Relaxed surfaces of WMoO6 (P21)

Miller indices refer to the conventional cell with roughly a = 5.2 Å, b = 5.1 Å, c = 7.6 Å, beta = 90.5°. A slab's termination, or an adsorbate's site, needn't be the most stable one. Unless it was free, the lattice is the bulk crystal's, which may come from another functional.

A (001) slab (4 Mo, 24 O and 4 W atoms), relaxed in r2SCAN+rVV10 with the first 14 atoms held:
32
Lattice="5.2492 0 0 0 5.0585 0 0 0 30.1335" pbc="T T F"
W 1.302 0.009 12.838
O 2.437 3.634 12.801
O 5.012 4.066 12.803
O 2.812 1.105 13.496
O 0.237 1.536 13.494
W 3.947 2.538 13.459
O 1.218 4.624 15.013
O 3.868 3.054 15.12
Mo 1.103 0.176 16.633
O 4.803 1.055 16.6
O 2.227 1.539 16.607
Mo 3.799 2.705 17.308
O 0.099 3.585 17.34
O 2.675 4.068 17.334
O 1.482 4.638 7.26
Mo 1.429 0.101 8.843
O 5.146 1.118 8.848
O 2.635 1.451 8.855
O 0.312 3.592 9.531
O 2.934 3.917 9.506
Mo 4.095 2.565 9.664
O 1.379 0.487 11.167
O 4.024 2.065 11.302
O 1.035 0.557 18.813
O 3.687 2.125 18.933
W 0.991 0.099 20.473
O 2.144 3.715 20.615
O 4.786 4.025 20.615
O 2.421 1.133 21.231
O 5.129 1.452 21.237
W 3.615 2.579 21.251
O 3.571 3.006 22.88

A (001) slab (4 Mo, 24 O and 4 W atoms), relaxed in r2SCAN+rVV10 with the first 10 atoms held:
32
Lattice="5.2492 0 0 0 5.0585 0 0 0 29.3515" pbc="T T F"
O 1.218 4.624 12.719
O 3.868 3.054 12.826
Mo 1.103 0.176 14.338
O 4.803 1.055 14.306
O 2.227 1.539 14.312
Mo 3.799 2.705 15.013
O 0.099 3.585 15.045
O 2.675 4.068 15.039
O 1.034 0.524 16.526
O 3.684 2.095 16.633
O 3.351 1.009 6.576
O 1.912 3.169 7.45
Mo 2.7 1.754 7.933
O 1.502 0.614 8.98
O 4.013 2.1 9.157
O 5.006 4.102 10.536
O 2.395 3.579 10.589
W 1.306 5.001 10.652
W 3.992 2.445 11.166
O 2.877 1.023 11.309
O 0.324 1.549 11.299
O 2.025 3.553 18.042
O 4.578 4.078 18.053
W 0.91 4.975 18.186
W 3.596 2.472 18.7
O 2.507 1.05 18.762
O 5.145 1.572 18.815
O 0.889 4.63 20.194
O 3.4 3.143 20.372
Mo 2.202 4.283 21.419
O 2.99 0.639 21.901
O 1.551 3.538 22.776

A (001) slab (6 Mo, 36 O and 6 W atoms), relaxed in r2SCAN+rVV10 with the first 18 atoms held:
48
Lattice="5.2492 0 0 0 5.0585 0 0 0 37.777" pbc="T T F"
O 1.218 4.624 15.013
O 3.868 3.054 15.12
Mo 1.103 0.176 16.633
O 4.803 1.055 16.6
O 2.227 1.539 16.607
Mo 3.799 2.705 17.308
O 0.099 3.585 17.34
O 2.675 4.068 17.334
O 1.034 0.524 18.82
O 3.684 2.095 18.927
O 2.09 3.634 20.444
O 4.665 4.066 20.446
W 0.955 0.009 20.481
O 2.465 1.105 21.14
O 5.139 1.536 21.138
W 3.6 2.538 21.102
O 0.871 4.624 22.657
O 3.52 3.054 22.763
O 1.47 4.639 7.209
Mo 1.421 0.087 8.797
O 5.135 1.103 8.819
O 2.625 1.439 8.823
O 0.306 3.579 9.489
O 2.926 3.907 9.458
Mo 4.087 2.554 9.63
O 1.371 0.473 11.126
O 4.015 2.076 11.273
W 1.299 0.013 12.797
O 2.44 3.638 12.792
O 5.007 4.058 12.788
O 2.797 1.118 13.462
O 0.223 1.53 13.461
W 3.942 2.551 13.461
Mo 0.766 0.156 24.276
O 4.476 1.062 24.276
O 1.902 1.515 24.281
Mo 3.456 2.694 24.992
O 5.004 3.596 25.003
O 2.318 4.055 24.993
O 0.701 0.553 26.488
O 3.353 2.134 26.618
W 0.658 0.11 28.151
O 1.806 3.724 28.304
O 4.446 4.037 28.303
O 2.084 1.149 28.902
O 4.791 1.461 28.917
W 3.284 2.594 28.942
O 3.237 3.01 30.574
